Relaxed structures from a DFT study of a free-standing 1.24 nm diameter [0001] nanowire of Os (P63/mmc); 37 atoms per repeat

They can include metastable forms, forms that only their symmetry keeps from distorting, and reference structures, such as a clean host or a free molecule. Many lattices were held, and may come from another functional.

A wire (37 Os atoms), relaxed in PBEsol:
37
Lattice="4.3192 0 0 0 22.4 0 0 -11.2 19.399" pbc="T F F"
Os 3.239 4.327 4.338
Os 3.239 6.873 4.338
Os 1.08 5.6 4.984
Os 1.08 2.974 5.117
Os 1.08 8.226 5.117
Os 3.239 2.842 6.564
Os 3.239 5.6 6.562
Os 3.239 8.358 6.564
Os 1.08 1.626 7.405
Os 1.08 4.226 7.358
Os 1.08 6.974 7.358
Os 1.08 9.574 7.405
Os 3.239 1.505 8.878
Os 3.239 4.246 8.918
Os 3.239 6.954 8.918
Os 3.239 9.695 8.878
Os 1.08 0.319 9.717
Os 1.08 2.885 9.68
Os 1.08 5.6 9.699
Os 1.08 8.315 9.68
Os 1.08 10.881 9.717
Os 3.239 0.32 11.278
Os 3.239 2.883 11.268
Os 3.239 5.6 11.263
Os 3.239 8.317 11.268
Os 3.239 10.88 11.278
Os 1.08 1.517 12.057
Os 1.08 4.259 12.061
Os 1.08 6.941 12.061
Os 1.08 9.683 12.057
Os 3.239 1.593 13.483
Os 3.239 9.607 13.483
Os 3.239 4.264 13.656
Os 3.239 6.936 13.656
Os 1.08 2.944 14.265
Os 1.08 5.6 14.288
Os 1.08 8.256 14.265

A wire (37 Os atoms), relaxed in r2SCAN:
37
Lattice="4.3192 0 0 0 22.4 0 0 -11.2 19.399" pbc="T F F"
Os 3.239 4.327 4.316
Os 3.239 6.873 4.316
Os 1.08 5.6 4.958
Os 1.08 2.956 5.101
Os 1.08 8.244 5.101
Os 3.239 2.832 6.552
Os 3.239 5.6 6.552
Os 3.239 8.368 6.552
Os 1.08 4.219 7.349
Os 1.08 6.981 7.349
Os 1.08 1.608 7.395
Os 1.08 9.592 7.395
Os 3.239 1.49 8.876
Os 3.239 4.243 8.916
Os 3.239 6.957 8.916
Os 3.239 9.71 8.876
Os 1.08 0.295 9.709
Os 1.08 2.875 9.679
Os 1.08 5.6 9.699
Os 1.08 8.325 9.679
Os 1.08 10.905 9.709
Os 3.239 0.301 11.288
Os 3.239 2.874 11.273
Os 3.239 5.6 11.267
Os 3.239 8.326 11.273
Os 3.239 10.899 11.288
Os 1.08 1.494 12.07
Os 1.08 4.255 12.07
Os 1.08 6.945 12.07
Os 1.08 9.706 12.07
Os 3.239 1.575 13.494
Os 3.239 9.625 13.494
Os 3.239 4.258 13.67
Os 3.239 6.942 13.67
Os 1.08 2.939 14.289
Os 1.08 5.6 14.309
Os 1.08 8.261 14.289

A wire (37 Os atoms, net moment 1.8 μB), relaxed in r2SCAN:
37
Lattice="4.3192 0 0 0 22.4 0 0 -11.2 19.399" pbc="T F F"
Os 3.239 4.314 4.315
Os 3.239 6.883 4.313
Os 1.08 5.606 4.972
Os 1.08 2.962 5.092
Os 1.08 8.254 5.098
Os 3.239 5.597 6.549
Os 3.239 2.838 6.556
Os 3.239 8.357 6.56
Os 1.08 4.221 7.341
Os 1.08 6.97 7.339
Os 1.08 1.609 7.4
Os 1.08 9.592 7.395
Os 3.239 1.5 8.885
Os 3.239 4.239 8.911
Os 3.239 6.964 8.912
Os 3.239 9.697 8.882
Os 1.08 0.285 9.708
Os 1.08 2.867 9.69
Os 1.08 5.598 9.701
Os 1.08 8.329 9.694
Os 1.08 10.912 9.702
Os 3.239 0.304 11.273
Os 3.239 2.875 11.273
Os 3.239 5.602 11.273
Os 3.239 8.327 11.278
Os 3.239 10.907 11.282
Os 1.08 1.495 12.069
Os 1.08 4.242 12.071
Os 1.08 6.953 12.073
Os 1.08 9.697 12.058
Os 3.239 1.589 13.5
Os 3.239 9.62 13.506
Os 3.239 4.255 13.658
Os 3.239 6.941 13.664
Os 1.08 2.935 14.299
Os 1.08 5.596 14.305
Os 1.08 8.271 14.288
